Relaxed structures: AuAl with Ag on 1 of 12 Au sites

The cell and atoms relaxed within their starting symmetry. The learned potential PET-MAD chose the sites of any additives.

The crystal (AgAl12Au11), relaxed in r2SCAN:
24
Lattice="7.2016 -0.0078 -0.1499 -1.8006 6.9832 0.149 -2.2737 -3.8168 8.1703" pbc="T T T"
Au -1.307 5.582 0.26
Al 1.237 6.033 1.042
Au 3.182 4.309 1.108
Al 5.706 3.25 1.26
Al 1.336 2.482 1.414
Al 5.841 -0.31 1.645
Au 3.869 1.441 1.559
Au 1.232 0.129 2.512
Au 0.267 4.319 2.963
Al 2.876 4.683 3.695
Au 4.855 2.991 3.893
Al 0.151 1.961 4.014
Al 2.973 1.198 4.118
Au -1.706 0.132 4.354
Al 0.266 -1.558 4.466
Au 2.868 -1.168 5.169
Au 1.828 3.002 5.671
Ag -0.727 1.727 6.611
Al -2.726 3.495 6.553
Al 1.835 0.662 6.743
Al -2.601 -0.133 6.919
Au -0.092 -1.081 7.009
Al 1.879 -2.79 7.153
Au 4.485 -2.454 7.903
